Relaxed point defects in Ba2MgN2 (I4/mmm)

Each is one defect in a periodic cell, named by the atoms that it adds and removes. Nearby atoms may have rearranged, and its site needn't be the most stable one. Unless it was free, the lattice is the bulk crystal's, which may come from another functional.

One N vacancy (Ba20Mg10N19, charge +1), relaxed in r2SCAN:
49
Lattice="6.2078 2.0693 6.9384 6.2078 -6.2078 -6.9384 -2.0693 10.3463 -6.9384" pbc="T T T"
Ba 4.156 4.149 -9.272
Ba 4.14 0.005 -9.179
Ba -0.033 8.292 -9.177
N 6.15 2.113 -8.886
N 2.124 6.135 -8.879
N 6.151 6.157 -8.91
Mg 2.102 2.111 -6.971
Mg 6.26 6.185 -6.954
Mg 6.212 -2.12 -6.918
Mg 6.173 2.097 -6.937
Mg 2.102 6.159 -6.929
N 6.212 -2.102 -4.961
N 2.092 2.099 -5.018
N 6.241 2.115 -4.98
N 10.368 2.12 -4.971
N 2.051 6.242 -4.971
N 6.27 6.245 -4.999
Ba 8.398 -3.999 -4.666
Ba 4.149 0.015 -4.669
Ba 8.263 0.01 -4.658
Ba 8.162 4.006 -4.669
Ba 4.13 4.143 -4.671
Ba 0.121 8.128 -4.663
Ba 4.138 8.275 -4.676
Ba 2.063 2.067 -2.269
Ba 6.225 6.213 -2.259
Ba 2.062 10.333 -2.272
Ba 6.201 -2.085 -2.225
Ba 10.37 -2.039 -2.224
Ba 6.181 2.044 -2.207
Ba 2.098 6.19 -2.211
N 4.135 -0.006 -1.959
N 8.309 4.174 -1.985
N 8.273 0.001 -1.942
N -0.003 4.128 -1.936
N 4.135 4.132 -1.943
N 4.135 8.265 -1.945
Mg 4.05 -0.014 -0.005
Mg 8.279 0.004 0.005
Mg 4.151 4.153 0.004
Mg 4.142 8.326 0.009
N 4.082 -0.028 1.946
N 8.32 -0.043 1.96
N 4.108 4.117 1.958
Ba 6.228 2.067 2.207
Ba 10.238 -1.936 2.282
Ba 6.198 6.195 2.277
N 6.211 2.066 4.888
Mg 6.203 2.073 6.83

One Ba vacancy (Ba19Mg10N20, charge -2), loosely relaxed in r2SCAN:
49
Lattice="6.2078 2.0693 6.9384 6.2078 -6.2078 -6.9384 -2.0693 10.3463 -6.9384" pbc="T T T"
N 4.152 4.145 -12.194
Ba 2.163 6.082 -11.535
Ba 4.142 0.065 -9.15
N 6.405 1.867 -8.904
N 1.873 6.404 -8.897
Mg 2.128 2.123 -6.954
Mg 6.186 2.116 -6.991
Mg 2.076 6.197 -6.977
Mg 6.227 -2.105 -6.871
Mg 6.239 6.203 -6.87
N 2.099 2.112 -4.999
N 6.171 2.051 -5.042
N 2.094 6.184 -5.025
N 6.202 -2.087 -4.913
N 10.358 2.078 -4.941
N 6.201 6.197 -4.908
Ba 8.259 0.006 -4.691
Ba 4.197 4.126 -4.731
Ba 4.142 -0.035 -4.646
Ba 0.007 4.157 -4.65
Ba 4.128 8.272 -4.634
Ba -0.105 8.376 -4.586
Ba 8.144 -4.265 -4.518
Ba 8.399 4.272 -4.544
Ba 10.361 -2.039 -2.338
Ba 6.194 2.036 -2.298
Ba 2.079 2.065 -2.298
Ba 2.108 6.198 -2.263
Ba 6.161 10.352 -2.31
Ba 6.217 -2.138 -2.205
Ba 6.272 6.171 -2.207
Ba 1.988 10.346 -2.237
N 8.281 0.008 -2.017
N 4.137 4.124 -1.996
N 4.113 -0.013 -1.901
N 8.085 3.899 -1.917
N 0.032 4.121 -1.881
N 4.137 8.294 -1.912
N 8.505 -3.909 -1.846
Mg 8.321 -0.062 -0.068
Mg 4.106 4.122 -0.05
Mg 4.057 -0.042 0.044
Mg 4.138 8.307 0.039
N 8.298 -0.028 1.878
N 4.135 4.17 1.89
N 4.11 -0.01 2
Ba 6.177 2.085 2.135
N 6.226 2.098 4.755
Mg 6.191 2.095 6.698

One Mg vacancy (Ba20Mg9N20, charge -2), relaxed in r2SCAN:
49
Lattice="6.2078 2.0693 6.9384 6.2078 -6.2078 -6.9384 -2.0693 10.3463 -6.9384" pbc="T T T"
Ba 2.151 6.139 -11.594
N 4.161 4.171 -11.29
Ba 4.124 0.013 -9.213
Ba 4.162 4.144 -8.873
N 6.192 1.91 -8.847
N 1.998 6.26 -8.844
N 6.267 6.26 -8.844
Mg 6.206 -2.031 -6.936
Mg 6.262 2.033 -6.908
Mg 2.069 2.069 -6.939
Mg 2.017 6.287 -6.898
Mg 6.216 6.273 -6.903
N 6.235 -2.085 -4.991
N 6.196 2.047 -4.963
N 2.144 2.14 -4.997
N 10.364 2.115 -4.999
N 2.117 6.224 -4.955
N 6.25 6.227 -4.962
Ba 8.178 -4.264 -4.689
Ba 4.11 -0.005 -4.674
Ba 8.291 -0.01 -4.655
Ba 4.148 4.126 -4.671
Ba 8.399 4.258 -4.685
Ba 4.139 8.304 -4.653
Ba -0.087 8.386 -4.639
Ba 10.435 -2.179 -2.302
Ba 6.207 -2.094 -2.286
Ba 1.946 1.948 -2.256
Ba 6.2 2.081 -2.269
Ba 2.055 6.218 -2.284
Ba 6.236 6.213 -2.263
Ba 2.171 10.473 -2.252
N 4.096 -0.021 -1.977
N 8.23 -0.019 -1.984
N 4.148 4.157 -1.976
N -0.018 4.091 -1.94
N 8.203 4.068 -1.943
N 4.112 8.292 -1.948
Mg 4.131 -0.066 -0.036
Mg 8.329 -0.08 -0.041
Mg 4.084 4.174 -0.032
Mg 4.14 8.238 -0.003
N 4.079 -0.054 1.906
N 8.348 -0.054 1.904
Ba 6.184 2.064 1.935
N 4.153 4.298 1.908
Ba 6.222 6.193 2.274
N 6.186 2.036 4.353
Ba 8.195 0.069 4.652

One Mg vacancy (Ba20Mg9N20, charge -1, atomic moments summing to 0.8 μB), relaxed in r2SCAN:
49
Lattice="6.2078 2.0693 6.9384 6.2078 -6.2078 -6.9384 -2.0693 10.3463 -6.9384" pbc="T T T"
N 4.159 4.159 -11.413
Ba 4.131 0 -9.214
Ba 4.154 4.146 -8.978
N 6.191 1.977 -8.865
N 2.017 6.219 -8.861
N 6.242 6.228 -8.863
Mg 6.202 -2.032 -6.937
Mg 6.249 2.025 -6.917
Mg 2.028 6.264 -6.913
Mg 6.22 6.271 -6.919
N 6.236 -2.073 -4.991
N 2.13 2.132 -5
N 6.226 2.084 -4.971
N 10.368 2.118 -4.997
N 2.111 6.231 -4.967
N 6.247 6.24 -4.977
Ba 4.183 -4.157 -4.66
Ba 8.261 -4.17 -4.675
Ba 4.105 0.008 -4.673
Ba 8.294 -0.016 -4.657
Ba 4.14 4.133 -4.665
Ba 8.316 4.182 -4.699
Ba -0.035 8.318 -4.661
Ba 4.137 8.305 -4.656
Ba 6.208 -2.085 -2.28
Ba 10.425 -2.144 -2.262
Ba 6.194 2.07 -2.261
Ba 2.055 6.217 -2.277
Ba 6.233 6.206 -2.268
Ba 1.991 1.984 -2.236
Ba 2.139 10.418 -2.247
N 4.111 -0.032 -1.967
N 8.233 -0.022 -1.973
N 4.123 4.126 -1.97
N 8.226 4.086 -1.953
N -0.022 4.1 -1.943
N 4.111 8.268 -1.949
Mg 4.126 -0.057 -0.024
Mg 8.319 -0.056 -0.028
Mg 8.275 4.136 -0.006
Mg 4.098 4.178 -0.024
Mg 4.145 8.236 -0.002
N 4.082 -0.029 1.92
N 8.342 -0.026 1.921
N 4.138 4.233 1.923
Ba 6.2 2.058 2.02
Ba 6.212 6.189 2.275
N 6.188 2.05 4.462
Ba 8.196 0.063 4.674

One interstitial N atom (Ba20Mg10N21, charge +1), loosely relaxed in r2SCAN:
51
Lattice="6.2078 2.0693 6.9384 6.2078 -6.2078 -6.9384 -2.0693 10.3463 -6.9384" pbc="T T T"
N 4.163 4.16 -11.861
Ba 4.186 4.147 -9.118
Ba 0.029 8.262 -9.139
N 6.246 2.066 -8.911
N 2.104 6.205 -8.869
N 6.266 6.194 -8.866
Mg 6.237 2.063 -6.995
Mg 6.26 -2.038 -6.922
Mg 2.133 2.064 -6.921
Mg 6.252 6.185 -6.916
Mg 2.063 6.252 -6.924
Mg -2 10.35 -6.875
N 6.27 -1.972 -4.97
N 6.839 1.802 -5.041
N 2.115 2.078 -4.968
N 10.404 2.085 -4.973
N 5.691 2.351 -5.03
N 6.252 6.13 -4.964
N 2.044 6.283 -4.973
Ba 0.046 4.141 -4.652
Ba 0.035 8.285 -4.667
Ba 8.319 -4.182 -4.639
Ba 4.171 -4.136 -4.627
Ba 8.501 -0.198 -4.626
Ba 4.084 -0.087 -4.647
Ba 8.439 4.237 -4.631
Ba 3.987 4.318 -4.624
Ba 4.181 8.301 -4.646
Ba 10.336 2.032 -2.266
Ba 6.264 2.055 -2.265
Ba 10.44 -2.105 -2.181
Ba 6.26 -2.05 -2.23
Ba 2.148 2.088 -2.24
Ba 2.076 6.227 -2.191
Ba 6.228 6.182 -2.219
Ba 2.114 10.354 -2.249
N 4.198 -0.001 -1.949
N 8.323 -0.034 -1.896
N 0.033 4.134 -1.933
N 4.174 4.135 -1.892
N 8.302 4.123 -1.937
N 4.155 8.277 -1.938
Mg 4.199 0.015 0.003
Mg 8.315 -0.004 0.047
Mg 4.235 4.084 0.049
Mg 4.142 8.266 0.016
N 4.196 0.026 1.956
N 8.342 0.017 2.003
N 4.28 4.099 2.002
Ba 6.256 2.071 2.309
N 6.258 2.054 5.058

One interstitial N atom (Ba20Mg10N21, charge +3), loosely relaxed in r2SCAN:
51
Lattice="6.2078 2.0693 6.9384 6.2078 -6.2078 -6.9384 -2.0693 10.3463 -6.9384" pbc="T T T"
N 4.278 4.147 -11.897
N 6.067 1.97 -9.061
Ba 4.266 4.158 -9.099
Ba 0.062 8.262 -9.05
N 2.16 6.202 -8.85
N 6.294 6.186 -8.818
Mg 6.388 1.987 -7.161
Mg 6.213 -2.026 -6.936
Mg 2.183 2.023 -6.85
Mg 2.136 6.189 -6.902
Mg 6.283 6.271 -6.87
N 8.166 2.118 -6.051
N 6.09 2.048 -5.079
N 6.27 -2.018 -4.979
N 2.074 6.141 -4.955
N 2.155 2.079 -4.892
N 7.377 2.108 -4.95
N 6.287 6.201 -4.914
Ba 0.242 8.402 -4.711
Ba 8.356 -4.198 -4.61
Ba 4.21 -4.012 -4.587
Ba 8.343 -0.428 -4.551
Ba 4.13 -0.056 -4.58
Ba 0.255 3.937 -4.632
Ba 4.188 4.214 -4.647
Ba 4.281 8.288 -4.556
Ba 8.389 4.618 -4.511
Ba 10.343 2.06 -2.339
Ba 2.069 6.135 -2.275
Ba 10.483 -2.088 -2.185
Ba 6.386 2.074 -2.224
Ba 6.237 -2.077 -2.145
Ba 2.23 2.032 -2.146
Ba 6.238 6.262 -2.093
Ba 2.173 10.422 -2.146
N 4.196 4.123 -1.972
N 4.221 -0.014 -1.861
N 8.348 0.008 -1.863
N 8.338 4.089 -1.851
N -0.018 4.208 -1.949
N 4.241 8.289 -1.823
Mg 0.087 0.045 0.034
Mg 4.229 4.128 -0.021
Mg 3.746 8.215 0.028
Mg 4.276 0.016 0.084
Mg 8.348 0.001 0.086
N 4.26 4.196 1.931
N 4.199 -0.034 2.044
N 8.342 0.025 2.045
Ba 6.295 2.045 2.312
N 6.251 2.077 5.03

One interstitial N atom (Ba20Mg10N21, charge -1), loosely relaxed in r2SCAN:
51
Lattice="6.2078 2.0693 6.9384 6.2078 -6.2078 -6.9384 -2.0693 10.3463 -6.9384" pbc="T T T"
N 4.126 4.149 -11.908
Ba 4.122 4.157 -9.22
N 6.199 2.099 -8.996
Ba 0.025 8.362 -9.038
N 2.126 6.292 -8.888
N 6.2 6.305 -8.938
Mg 5.987 -2.066 -7.026
Mg 6.149 2.128 -7.048
Mg 6.233 6.269 -6.984
Mg 2.109 6.246 -6.943
Ba 8.28 -0.004 -5.193
N 6.16 -2.079 -5.075
N 6.181 2.144 -5.104
N 10.371 2.122 -5.076
N 2.084 2.059 -4.99
N 2.035 6.195 -5
N 6.216 6.22 -5.037
Ba 0.007 8.337 -4.757
Ba 8.25 -4.095 -4.732
Ba 8.272 4.134 -4.714
Ba 4.141 4.18 -4.742
Ba 4.174 8.342 -4.71
Ba 4.249 0.1 -4.607
N 8.277 0.047 -2.711
Ba 6.209 -2.026 -2.283
Ba 10.291 -2.016 -2.344
Ba 2.056 2.129 -2.278
Ba 6.287 2.092 -2.322
Ba 10.349 2.081 -2.343
Ba 2.08 6.222 -2.322
Ba 6.223 6.24 -2.304
Ba 2.049 10.372 -2.288
N 4.198 4.16 -2.053
N 0.001 4.203 -2.04
N 8.277 4.196 -1.97
N 4.136 8.315 -2.019
N 4.208 0.105 -1.919
N 8.244 -0.068 -1.446
Mg 4.246 4.074 -0.106
Mg 4.159 8.335 -0.079
Mg 12.339 -4.032 0.025
Mg 4.236 0.122 0.029
Mg 8.306 3.987 -0.013
Mg 8.441 0.331 0.412
N 4.153 4.104 1.836
N 4.134 0.034 1.97
Ba 6.194 6.222 2.175
Ba 10.312 -1.997 2.288
N 8.234 -0.032 2.299
Ba 6.214 2.121 2.329
N 6.146 2.202 5.019

One interstitial N atom (Ba20Mg10N21, charge -3), loosely relaxed in r2SCAN:
51
Lattice="6.2078 2.0693 6.9384 6.2078 -6.2078 -6.9384 -2.0693 10.3463 -6.9384" pbc="T T T"
N 4.158 4.121 -11.939
Ba 4.217 0.134 -9.117
Ba 4.19 4.148 -9.148
N 6.211 2.04 -8.888
N 6.132 6.071 -8.907
N 2.008 6.152 -8.887
Mg 6.685 5.693 -6.951
Mg 6.215 -2.082 -6.94
Mg 6.711 2.554 -6.944
N 8.277 4.119 -6.932
Mg 9.867 5.712 -6.944
Mg 2.071 6.201 -6.939
Mg 1.996 2.072 -6.681
N 6.27 -2.181 -5.001
N 6.209 2.03 -5.026
N 10.361 2.085 -4.982
N 2.091 6.127 -4.992
N 6.211 6.208 -5.004
Ba 8.226 -4.225 -4.771
Ba 4.231 0.074 -4.811
Ba 4.214 8.214 -4.763
Ba 8.336 0.088 -4.679
N 2.021 2.04 -4.746
Ba -0.009 8.306 -4.729
Ba 4.181 4.143 -4.645
Ba 8.317 4.265 -4.394
Ba 2.07 10.345 -2.529
Ba 6.304 -2.142 -2.283
Ba 2.072 -2.028 -2.303
Ba 6.251 2.088 -2.324
Ba 10.332 -2.092 -2.25
N 4.133 -0.064 -2.201
Ba 2.09 6.269 -2.233
Ba 6.13 6.305 -2.179
Ba 2.013 2.011 -2.136
N 8.202 -0.128 -1.973
N -0.122 4.123 -1.939
N 4.099 4.086 -1.925
N 4.104 8.176 -1.93
N 8.228 3.962 -1.645
Mg 4.224 -0.061 -0.268
Mg 8.253 0.014 -0.03
Mg 4.166 4.108 0.022
Mg 3.658 8.76 0.008
N 4.176 -0.137 1.646
N 8.283 -0.047 1.918
N 4.162 4.108 1.971
Ba 10.35 -2.092 2.234
Ba 6.224 2.07 2.298
Ba 6.148 6.306 2.276
N 6.201 2.028 4.995

One interstitial N atom (Ba20Mg10N21, charge -2, atomic moments summing to 0.7 μB), relaxed in r2SCAN:
51
Lattice="6.2078 2.0693 6.9384 6.2078 -6.2078 -6.9384 -2.0693 10.3463 -6.9384" pbc="T T T"
N 4.148 4.115 -11.929
Ba 4.213 0.139 -9.091
Ba 4.179 4.138 -9.146
N 6.22 2.049 -8.9
N 6.178 6.089 -8.9
N 2.018 6.158 -8.887
Mg 6.716 2.539 -6.95
Mg 6.713 5.646 -6.968
Mg 6.208 -2.074 -6.942
N 8.292 4.097 -6.942
Mg 9.867 5.697 -6.936
Mg 2.066 6.198 -6.938
Mg 1.982 2.095 -6.691
N 6.287 -2.166 -5.001
N 6.238 2.02 -5.019
N 10.342 2.135 -5.01
N 2.089 6.127 -4.991
N 6.257 6.155 -5.003
Ba 8.211 -4.226 -4.778
Ba 4.222 0.06 -4.787
N 1.993 2.106 -4.752
Ba 4.224 8.21 -4.774
Ba 8.287 0.051 -4.685
Ba 0.003 8.309 -4.742
Ba 4.113 4.105 -4.627
Ba 8.246 4.254 -4.416
Ba 2.066 10.355 -2.542
Ba 6.308 -2.153 -2.258
Ba 2.077 -2.045 -2.296
Ba 6.236 2.087 -2.294
Ba 2.062 6.256 -2.254
Ba 10.33 -2.091 -2.246
N 4.145 -0.047 -2.186
Ba 6.11 6.314 -2.15
Ba 1.996 2.005 -2.134
N 8.213 -0.095 -1.978
N 4.123 4.12 -1.925
N -0.093 4.166 -1.945
N 4.133 8.21 -1.943
N 8.272 4.008 -1.66
Mg 4.245 -0.085 -0.252
Mg 8.249 0.003 -0.032
Mg 4.164 4.097 0.021
Mg 3.623 8.795 -0.033
N 4.221 -0.19 1.664
N 8.291 -0.057 1.916
N 4.161 4.096 1.97
Ba 10.377 -2.077 2.248
Ba 6.218 2.06 2.288
Ba 6.125 6.279 2.284
N 6.186 2.039 5.002

One interstitial Ba atom (Ba21Mg10N20, charge +2), loosely relaxed in r2SCAN:
51
Lattice="6.2078 2.0693 6.9384 6.2078 -6.2078 -6.9384 -2.0693 10.3463 -6.9384" pbc="T T T"
N 4.065 4.087 -11.873
Ba 4.076 4.227 -9.146
N 2.415 6.231 -8.997
N 6.351 6.168 -8.837
N 6.955 1.854 -8.652
Mg 1.813 6.292 -7.15
Mg 6.176 -2.022 -7.024
Mg 6.158 1.955 -6.874
Mg 2.132 2.056 -6.94
Mg 6.068 6.277 -6.909
N 0.855 6.485 -5.481
N 6.019 -2.066 -5.07
N 9.944 1.881 -5.047
N 1.949 2.169 -4.999
N 5.844 6.299 -4.985
N 5.982 2.031 -4.924
Ba 4.218 4.025 -4.692
Ba 8.356 4.069 -4.715
Ba 8.204 -4.065 -4.61
Ba 4.103 -0.036 -4.616
Ba 8.077 -0.118 -4.459
Ba 4.199 8.426 -4.394
Ba 0.118 8.741 -4.301
Ba 1.619 5.743 -2.977
Ba 10.311 1.998 -2.356
Ba 2.014 2.038 -2.305
Ba 6.272 6.164 -2.314
Ba 10.344 -2.072 -2.204
Ba 6.158 -2.04 -2.201
Ba 2.148 -1.896 -2.192
Ba 6.274 2.059 -2.203
N -0.075 4.031 -2.049
N 8.39 4.15 -1.95
N 3.987 4.48 -2.014
Ba 2.164 10.542 -2.032
N 4.304 0.11 -1.795
N 8.372 0.091 -1.837
N 4.889 8.429 -1.421
Ba 3.009 7.074 -0.472
Mg 3.951 3.943 -0.134
Mg 0.077 0.044 0.067
Mg 8.237 0.002 0.099
Mg 4.181 0.051 0.152
Mg 5.213 8.681 0.603
N 3.91 4.111 1.806
N 8.088 -0.032 2.041
N 4.148 0.11 2.108
Ba 5.916 5.876 2.053
Ba 10.32 -2.045 2.236
Ba 6.146 2.046 2.304
N 6.275 2.168 5.055

One interstitial Mg atom (Ba20Mg11N20, charge +2), relaxed in r2SCAN:
51
Lattice="6.2078 2.0693 6.9384 6.2078 -6.2078 -6.9384 -2.0693 10.3463 -6.9384" pbc="T T T"
Mg 4.226 4.112 -13.737
N 4.18 4.15 -11.782
Ba 4.292 4.474 -9.036
N 2.237 6.222 -8.802
N 6.372 6.281 -8.769
N 3.36 1.888 -8.43
N 6.895 2.169 -8.422
Mg 5.15 1.804 -7.45
Mg 6.095 -2.078 -7.016
Mg 1.973 6.31 -6.869
Mg 2.287 1.929 -6.8
Mg 6.396 6.199 -6.815
Mg 7.343 2.318 -6.391
N 5.596 1.952 -5.423
N 9.131 2.232 -5.41
N 6.124 -2.16 -5.063
N 1.783 1.983 -4.917
N 6.277 6.132 -4.866
N 1.808 6.244 -4.93
Ba 8.203 -0.352 -4.798
Ba 8.303 -4.166 -4.673
Ba 4.09 -0.119 -4.7
Ba 4.224 4.17 -4.69
Ba 4.165 8.275 -4.654
Ba 4.122 -4.065 -4.624
Ba 0.118 8.419 -4.369
Ba 8.495 4.52 -4.212
Ba 10.207 1.67 -2.683
Ba 6.171 1.91 -2.524
Ba 10.445 -2.165 -2.272
Ba 2.135 -2.015 -2.251
Ba 6.265 -2.058 -2.217
Ba 2.128 2.053 -2.236
Ba 2.066 6.157 -2.203
Ba 6.181 6.351 -2.152
Ba 2.2 10.449 -2.191
N 8.318 -0.028 -2.049
N 4.49 4.086 -1.961
N 0.006 4.197 -2.028
N 4.507 8.343 -1.978
N 4.332 0.068 -1.925
Mg 8.27 0.007 -0.093
Mg 4.005 8.396 -0.096
Mg 4.18 -0.008 0.025
Mg 4.317 4.022 -0.022
N 8.159 -0.055 1.854
N 4.051 4.116 1.911
N 4.026 -0.085 1.974
Ba 6.317 6.046 2.196
Ba 6.219 1.996 2.299
N 6.408 2.111 5.132

N in place of one Ba atom (Ba19Mg10N21, charge +1), loosely relaxed in r2SCAN:
50
Lattice="6.2078 2.0693 6.9384 6.2078 -6.2078 -6.9384 -2.0693 10.3463 -6.9384" pbc="T T T"
N 4.134 4.16 -11.704
N 4.16 3.994 -10.547
Ba 4.119 0.117 -9.183
Ba -0.068 8.326 -9.152
N 6.419 1.885 -8.958
N 1.804 6.428 -8.902
Mg 6.182 2.08 -7.026
Mg 2.097 6.129 -7.003
Mg 6.272 6.179 -6.989
Mg 6.198 -2.066 -6.917
Mg 10.156 6.109 -6.844
N 6.175 2.042 -5.071
N 6.199 -2.205 -4.97
N 2.056 2.038 -4.968
N 10.343 2.131 -5.006
N 6.348 6.141 -5.039
N 2.12 6.15 -5.047
Ba 4.124 -0.014 -4.657
Ba 8.254 0.01 -4.656
Ba 4.125 4.11 -4.673
Ba 0.135 8.103 -4.67
Ba 4.139 8.271 -4.67
Ba 8.381 -4.031 -4.61
Ba 8.135 3.97 -4.575
Ba 6.285 6.203 -2.26
Ba 1.914 10.295 -2.265
Ba 6.188 -2.168 -2.223
Ba 10.351 -1.951 -2.193
Ba 6.141 1.989 -2.225
Ba 2.077 2.101 -2.207
Ba 2.131 6.155 -2.224
N 8.506 -3.888 -1.975
N 4.115 0.02 -1.953
N 8.275 0.024 -1.976
N 4.098 8.316 -1.979
N 8.012 3.929 -1.915
N 4.129 4.121 -1.929
N 0.016 4.195 -1.93
Mg 4.105 -0.039 -0.003
Mg 8.235 0.038 -0.021
Mg 4.201 4.126 0.017
Mg 8.244 4.132 0.01
Mg 4.095 8.347 -0.024
N 4.062 -0.055 1.947
N 8.226 -0.017 1.937
N 4.144 4.1 1.968
Ba 10.205 -1.941 2.339
Ba 6.2 2.101 2.345
Ba 6.202 6.212 2.305
N 6.251 2.208 5.161

N in place of one Ba atom (Ba19Mg10N21, charge -1, atomic moments summing to 1.1 μB), loosely relaxed in r2SCAN:
50
Lattice="6.2078 2.0693 6.9384 6.2078 -6.2078 -6.9384 -2.0693 10.3463 -6.9384" pbc="T T T"
N 4.093 4.209 -12.632
N 4.204 4.169 -11.388
Ba 2.077 6.212 -11.433
Ba 4.121 0.117 -9.125
N 6.368 1.765 -8.849
N 1.931 6.461 -8.79
N 7.668 6.172 -8.089
Mg 2.113 2.136 -6.981
Mg 6.147 2.109 -6.946
Mg 2.088 6.198 -6.88
Mg 6.201 -2.14 -6.822
Mg 6.405 6.203 -6.647
N 2.046 2.159 -5.026
N 6.219 2.178 -4.991
N 6.17 -2.112 -4.863
N 10.334 2.086 -4.914
N 1.973 6.237 -4.927
N 6.054 6.264 -4.741
Ba 4.01 -0.009 -4.631
Ba 8.174 0.042 -4.633
Ba 4.113 4.128 -4.629
Ba 8.279 4.135 -4.569
Ba 0.01 4.153 -4.612
Ba -0.061 8.234 -4.641
Ba 4.131 8.233 -4.584
Ba 8.344 -4.1 -4.46
Ba 10.36 -1.836 -2.296
Ba 1.922 10.057 -2.33
Ba 6.032 -1.969 -2.174
Ba 2.033 2.042 -2.23
Ba 6.136 2.047 -2.207
Ba 2.079 6.091 -2.198
Ba 6.076 10.345 -2.183
Ba 6.275 6.183 -2.118
N 4.198 -0.076 -1.957
N 8.227 -0.117 -1.935
N 8.073 3.841 -1.936
N 4.2 4.148 -1.897
N 4.057 8.281 -1.87
N 0.019 4.073 -1.834
Mg 11.718 -4.161 -0.667
Mg 8.288 -0.08 0.012
Mg 4.011 -0.002 -0.019
Mg 4.063 4.114 0.034
Mg 4.068 8.273 0.073
N 3.905 0.087 1.913
N 8.308 -0.056 1.959
N 3.942 4.094 1.969
Ba 6.162 2.06 2.144
N 6.565 2.142 4.623

N in place of one Ba atom (Ba19Mg10N21, charge -3), loosely relaxed in r2SCAN:
50
Lattice="6.2078 2.0693 6.9384 6.2078 -6.2078 -6.9384 -2.0693 10.3463 -6.9384" pbc="T T T"
N 4.275 4.189 -12.388
Ba 2.106 6.172 -11.423
N 4.169 4.095 -11.162
Ba 4.14 0.09 -9.108
N 6.387 1.811 -8.825
N 1.803 6.443 -8.778
Mg 9.937 6.008 -7.34
Mg 2.104 2.122 -6.89
Mg 6.207 2.116 -6.914
Mg 2.04 6.2 -6.872
Mg 6.142 -2.185 -6.829
Mg 6.512 6.243 -6.844
N 6.235 2.112 -4.955
N 6.216 -2.106 -4.865
N 2.099 2.116 -4.933
N 10.365 2.062 -4.924
N 2.053 6.197 -4.916
N 6.23 6.224 -4.866
Ba 8.262 0.027 -4.661
Ba 4.16 4.164 -4.677
Ba 4.13 -0.033 -4.608
Ba -0.023 4.163 -4.595
Ba -0.035 8.21 -4.6
Ba 4.145 8.247 -4.613
Ba 8.321 -4.081 -4.547
Ba 8.253 4.149 -4.494
Ba 10.388 -2.016 -2.276
Ba 1.832 10.262 -2.297
Ba 2.031 2.044 -2.217
Ba 6.158 1.998 -2.191
Ba 2.097 6.152 -2.164
Ba 6.104 10.38 -2.24
Ba 6.231 -2.2 -2.13
Ba 6.24 6.208 -2.131
N 8.255 -0.013 -1.971
N 4.139 4.141 -1.95
N 8.487 -3.88 -1.864
N 4.089 0 -1.925
N 4.087 8.254 -1.918
N 8.031 3.864 -1.84
N -0.013 4.149 -1.839
Mg 4.061 -0.074 0.017
Mg 8.349 -0.083 -0.019
Mg 4.121 4.111 -0.008
Mg 4.052 8.516 0.045
N 8.354 -0.05 1.935
N 4.085 4.125 1.936
N 4.044 -0.048 1.965
Ba 6.205 2.064 2.125
N 6.271 2.158 4.657

N in place of one Ba atom (Ba19Mg10N21, charge -2, atomic moments summing to 0.7 μB), loosely relaxed in r2SCAN:
50
Lattice="6.2078 2.0693 6.9384 6.2078 -6.2078 -6.9384 -2.0693 10.3463 -6.9384" pbc="T T T"
N 4.238 4.252 -12.369
Ba 2.068 6.207 -11.455
N 4.192 4.13 -11.138
Ba 4.141 0.104 -9.106
N 6.398 1.799 -8.839
N 1.82 6.444 -8.829
Mg 2.094 2.102 -6.87
Mg 6.22 2.116 -6.926
Mg 2.061 6.198 -6.922
Mg 6.192 -2.087 -6.838
Mg 6.394 6.168 -6.832
N 6.226 2.114 -4.966
N 2.054 6.208 -4.965
N 6.226 -2.118 -4.882
N 2.084 2.12 -4.913
N 10.365 2.094 -4.934
N 6.244 6.213 -4.864
Ba 4.15 4.128 -4.661
Ba 4.132 -0.013 -4.607
Ba 8.27 0.031 -4.648
Ba -0.024 8.193 -4.603
Ba 4.134 8.259 -4.615
Ba 8.319 -4.071 -4.537
Ba 8.245 4.15 -4.484
Ba 10.389 -2.007 -2.254
Ba 1.807 10.254 -2.31
Ba 6.112 10.372 -2.266
Ba 6.232 -2.196 -2.161
Ba 2.035 2.031 -2.185
Ba 6.133 2 -2.199
Ba 2.112 6.153 -2.191
Ba 6.256 6.206 -2.14
N 8.251 -0.004 -1.981
N 4.106 -0.028 -1.932
N 4.133 4.138 -1.932
N 4.102 8.247 -1.923
N 8.535 -3.892 -1.821
N 8.023 3.846 -1.819
N -0.001 4.14 -1.844
Mg 3.783 12.094 -0.37
Mg 4.073 -0.075 0.009
Mg 8.314 -0.046 -0.029
Mg 4.119 4.126 0.009
Mg 4.03 8.493 0.035
N 8.347 -0.046 1.922
N 4.059 -0.031 1.954
N 4.106 4.123 1.952
Ba 6.201 2.059 2.157
Ba 6.18 6.229 2.341
N 6.25 2.171 4.725

N in place of one Mg atom (Ba20Mg9N21, charge +3), loosely relaxed in r2SCAN:
50
Lattice="6.2078 2.0693 6.9384 6.2078 -6.2078 -6.9384 -2.0693 10.3463 -6.9384" pbc="T T T"
N 4.14 4.154 -13.75
N 4.104 4.079 -12.557
Ba 4.102 4.108 -9.356
Ba 4.127 0.024 -9.232
Ba 0.096 8.178 -9.144
N 6.176 2.185 -8.967
N 2.067 6.24 -8.965
N 6.27 6.26 -8.952
Mg 6.209 -2.052 -6.956
Mg 6.133 2.071 -7.005
Mg 2.114 6.146 -7.005
Mg 6.181 6.189 -6.998
N 6.179 -2.204 -5.012
N 1.975 1.938 -5
N 6.205 2.067 -5.045
N 10.309 2.088 -5.01
N 6.272 6.13 -5.046
N 2.039 6.196 -5.048
Ba 0.1 8.118 -4.768
Ba 8.389 -4.048 -4.718
Ba 4.11 0 -4.681
Ba 8.242 0.006 -4.71
Ba 8.145 3.999 -4.738
Ba 4.135 4.159 -4.724
Ba 4.126 8.297 -4.688
Ba 6.203 -2.093 -2.295
Ba 6.181 2.044 -2.258
Ba 2.086 6.186 -2.278
Ba 6.214 6.203 -2.313
Ba 10.233 -1.918 -2.209
Ba 2.179 2.194 -2.232
Ba 1.941 10.259 -2.248
N 0.036 4.142 -1.969
N 8.349 4.271 -1.977
N 4.148 8.405 -1.968
N 8.307 0.002 -1.94
N 4.062 0.069 -1.937
N 4.115 4.117 -1.942
Mg 4.152 0.02 0.016
Mg 8.212 0.06 0.017
Mg 4.193 4.129 0.018
Mg 8.263 4.136 -0.019
Mg 4.121 8.265 -0.023
N 4.09 -0.021 1.971
N 8.239 -0.019 1.979
N 4.164 4.035 1.98
Ba 10.224 -1.964 2.174
Ba 6.197 6.175 2.25
Ba 6.227 2.088 2.372
N 6.247 2.162 5.879
